Relaxed structures: C2/m Nb2Se(001) on Ibam Ba2ZnSb2(010)

4 cells of Nb2Se(001) on 2 of Ba2ZnSb2(010), with [010] along [001]; the film is strained by +3.0% and +1.7% in the plane and −1.8% along its normal. The learned potential PET-MAD placed the film on the substrate, for up to three pairs of terminations. DFT then relaxed up to 6 Å on each side of the interface, with the rest of the substrate held and the rest of the film rigid, and the same atoms of each slab alone.

The interface (32 Ba, 64 Nb, 32 Sb, 32 Se and 16 Zn atoms), relaxed in r2SCAN+rVV10:
176
Lattice="6.9684 0 0 0 14.4095 0 0 0 57.6" pbc="T T F"
Ba 3.49 1.533 7.087
Ba 0.003 5.69 7.086
Ba 3.49 8.738 7.087
Ba 0.003 12.895 7.086
Sb 0.005 2.134 7.433
Sb 3.488 5.096 7.432
Sb 0.005 9.339 7.433
Sb 3.488 12.3 7.432
Zn 1.747 3.612 9.003
Zn 5.229 3.614 9.004
Zn 1.747 10.817 9.003
Zn 5.229 10.819 9.004
Sb 3.49 2.128 10.521
Sb 0.005 5.089 10.522
Sb 3.49 9.333 10.521
Sb 0.005 12.294 10.522
Ba 0.007 1.453 10.931
Ba 3.486 5.762 10.934
Ba 0.007 8.658 10.931
Ba 3.486 12.967 10.934
Ba 3.484 2.139 14.102
Ba 0 5.066 14.102
Ba 3.484 9.344 14.102
Ba 0 12.271 14.102
Sb 0 1.48 14.476
Sb 3.484 5.725 14.476
Sb 0 8.684 14.476
Sb 3.484 12.93 14.476
Zn 1.742 0 16.041
Zn 5.226 0 16.041
Zn 1.742 7.205 16.041
Zn 5.226 7.205 16.041
Sb 3.484 1.48 17.606
Sb 0 5.725 17.606
Sb 3.484 8.684 17.606
Sb 0 12.93 17.606
Ba 0 2.139 17.98
Ba 3.484 5.066 17.98
Ba 0 9.344 17.98
Ba 3.484 12.271 17.98
Ba 3.484 1.464 21.189
Ba 0 5.741 21.189
Ba 3.484 8.668 21.189
Ba 0 12.946 21.189
Sb 0 2.123 21.563
Sb 3.484 5.082 21.563
Sb 0 9.328 21.563
Sb 3.484 12.287 21.563
Zn 1.742 3.602 23.128
Zn 5.226 3.602 23.128
Zn 1.742 10.807 23.128
Zn 5.226 10.807 23.128
Sb 3.484 2.123 24.693
Sb 0 5.082 24.693
Sb 3.484 9.328 24.693
Sb 0 12.287 24.693
Ba 0 1.464 25.067
Ba 3.484 5.741 25.067
Ba 0 8.668 25.067
Ba 3.484 12.946 25.067
Ba 0.122 5.13 28.25
Ba 6.842 12.335 28.25
Ba 3.353 2.092 28.265
Ba 3.611 9.296 28.265
Sb 6.796 1.512 28.555
Sb 0.168 8.716 28.555
Sb 3.655 5.668 28.685
Sb 3.308 12.873 28.685
Zn 1.53 0.02 30.223
Zn 1.937 7.196 30.21
Zn 5.434 7.225 30.223
Zn 5.026 14.4 30.21
Sb 3.207 1.389 31.783
Ba 6.773 2.439 31.846
Sb 3.756 8.594 31.783
Ba 0.19 9.645 31.846
Sb 0.244 6.045 31.919
Sb 6.719 13.25 31.919
Ba 3.58 5.023 32.227
Ba 3.384 12.228 32.228
Se 4.484 2.727 34.725
Se 2.478 9.931 34.724
Nb 2.689 0.794 34.809
Se 0.915 2.742 34.797
Nb 4.274 7.999 34.809
Se 6.047 9.947 34.797
Nb 6.176 0.655 34.87
Nb 0.783 7.86 34.87
Se 2.593 5.912 35.188
Se 5.986 5.918 35.178
Se 0.975 13.123 35.178
Se 4.368 13.116 35.188
Nb 2.648 3.527 36.765
Nb 6.113 3.516 36.771
Nb 0.848 10.72 36.771
Nb 4.313 10.731 36.764
Nb 0.911 1.005 36.964
Nb 4.38 1.008 36.955
Nb 2.582 8.213 36.955
Nb 6.05 8.21 36.964
Nb 0.833 5.884 37.146
Nb 6.128 13.088 37.146
Nb 4.318 5.891 37.192
Nb 2.642 13.096 37.192
Nb 0.869 3.381 38.975
Nb 4.353 3.373 38.977
Nb 2.609 10.578 38.977
Nb 6.092 10.585 38.975
Nb 2.61 1.081 39.182
Nb 6.094 1.081 39.182
Nb 0.868 8.286 39.182
Nb 4.352 8.286 39.182
Nb 2.609 5.807 39.414
Nb 6.093 5.807 39.414
Nb 0.867 13.012 39.414
Nb 4.351 13.012 39.414
Se 2.61 3.383 40.944
Se 6.094 3.383 40.944
Se 0.868 10.587 40.944
Se 4.352 10.587 40.944
Se 0.868 6.53 41.353
Se 4.352 6.53 41.353
Se 2.61 13.735 41.353
Se 6.094 13.735 41.353
Nb 0.868 1.349 41.478
Nb 4.352 1.349 41.478
Nb 2.61 8.553 41.478
Nb 6.095 8.553 41.478
Nb 2.61 0.29 43.795
Nb 6.094 0.29 43.795
Nb 0.868 7.494 43.795
Nb 4.352 7.494 43.795
Se 0.868 2.312 43.919
Se 4.352 2.312 43.919
Se 2.61 9.517 43.919
Se 6.094 9.517 43.919
Se 2.61 5.46 44.327
Se 6.094 5.46 44.327
Se 0.868 12.665 44.327
Se 4.352 12.665 44.327
Nb 2.61 3.038 45.856
Nb 6.095 3.038 45.856
Nb 0.868 10.243 45.856
Nb 4.352 10.243 45.856
Nb 0.868 0.559 46.089
Nb 4.353 0.559 46.089
Nb 2.61 7.763 46.089
Nb 6.095 7.763 46.089
Nb 0.869 5.471 46.299
Nb 4.353 5.471 46.299
Nb 2.611 12.675 46.299
Nb 6.095 12.675 46.299
Nb 0.864 3.03 48.113
Nb 4.348 3.03 48.113
Nb 2.606 10.235 48.113
Nb 6.09 10.235 48.113
Nb 2.607 0.669 48.316
Nb 6.091 0.669 48.316
Nb 0.865 7.873 48.316
Nb 4.349 7.873 48.316
Nb 2.607 5.359 48.578
Nb 6.091 5.359 48.578
Nb 0.865 12.564 48.578
Nb 4.349 12.564 48.578
Se 2.607 3.018 50.132
Se 6.091 3.018 50.132
Se 0.865 10.223 50.132
Se 4.349 10.223 50.132
Nb 0.864 0.994 50.316
Nb 4.348 0.994 50.316
Nb 2.606 8.199 50.316
Nb 6.09 8.199 50.316
Se 0.864 6.196 50.558
Se 4.348 6.196 50.558
Se 2.606 13.401 50.558
Se 6.09 13.401 50.558

The strained slab of C2/m Nb2Se(001) alone (64 Nb and 32 Se atoms), relaxed in r2SCAN+rVV10:
96
Lattice="6.9684 0 0 0 14.4095 0 0 0 30.24" pbc="T T F"
Se 0.866 2.739 7.202
Se 4.35 2.74 7.202
Se 2.608 9.944 7.202
Se 6.092 9.944 7.202
Nb 2.609 0.766 7.464
Nb 6.091 0.766 7.464
Nb 0.867 7.971 7.464
Nb 4.35 7.971 7.464
Se 2.608 5.921 7.605
Se 6.092 5.922 7.605
Se 0.866 13.127 7.605
Se 4.35 13.125 7.605
Nb 2.608 3.576 9.214
Nb 6.092 3.576 9.214
Nb 0.866 10.781 9.214
Nb 4.351 10.781 9.214
Nb 0.866 1.043 9.467
Nb 4.351 1.043 9.467
Nb 2.608 8.248 9.467
Nb 6.093 8.248 9.467
Nb 0.866 5.909 9.628
Nb 4.35 5.909 9.628
Nb 2.608 13.114 9.628
Nb 6.092 13.114 9.628
Nb 0.867 3.425 11.448
Nb 4.351 3.425 11.448
Nb 2.609 10.63 11.448
Nb 6.093 10.63 11.448
Nb 2.609 1.127 11.663
Nb 6.093 1.127 11.663
Nb 0.867 8.332 11.663
Nb 4.351 8.332 11.663
Nb 2.608 5.853 11.895
Nb 6.092 5.853 11.895
Nb 0.866 13.058 11.895
Nb 4.35 13.058 11.895
Se 2.609 3.429 13.425
Se 6.093 3.429 13.425
Se 0.867 10.633 13.425
Se 4.351 10.633 13.425
Se 0.866 6.576 13.834
Se 4.351 6.576 13.834
Se 2.609 13.781 13.834
Se 6.093 13.781 13.834
Nb 0.867 1.395 13.96
Nb 4.351 1.395 13.96
Nb 2.609 8.599 13.96
Nb 6.093 8.599 13.96
Nb 2.609 0.336 16.276
Nb 6.093 0.336 16.276
Nb 0.867 7.54 16.276
Nb 4.351 7.54 16.276
Se 0.867 2.358 16.4
Se 4.351 2.358 16.4
Se 2.609 9.562 16.4
Se 6.093 9.562 16.4
Se 2.609 5.506 16.808
Se 6.093 5.506 16.808
Se 0.867 12.71 16.808
Se 4.351 12.71 16.808
Nb 2.609 3.084 18.337
Nb 6.093 3.084 18.337
Nb 0.867 10.289 18.337
Nb 4.351 10.289 18.337
Nb 0.867 0.605 18.571
Nb 4.351 0.605 18.571
Nb 2.609 7.809 18.571
Nb 6.093 7.809 18.571
Nb 0.868 5.517 18.78
Nb 4.352 5.517 18.78
Nb 2.61 12.721 18.78
Nb 6.094 12.721 18.78
Nb 0.863 3.076 20.594
Nb 4.347 3.076 20.594
Nb 2.605 10.281 20.594
Nb 6.089 10.281 20.594
Nb 2.606 0.715 20.797
Nb 6.09 0.715 20.797
Nb 0.864 7.919 20.797
Nb 4.348 7.919 20.797
Nb 2.606 5.405 21.059
Nb 6.09 5.405 21.059
Nb 0.864 12.61 21.059
Nb 4.348 12.61 21.059
Se 2.606 3.064 22.613
Se 6.09 3.064 22.613
Se 0.863 10.269 22.613
Se 4.348 10.269 22.613
Nb 0.863 1.04 22.797
Nb 4.347 1.04 22.797
Nb 2.605 8.245 22.797
Nb 6.089 8.245 22.797
Se 0.863 6.242 23.039
Se 4.347 6.242 23.039
Se 2.605 13.447 23.039
Se 6.089 13.447 23.039
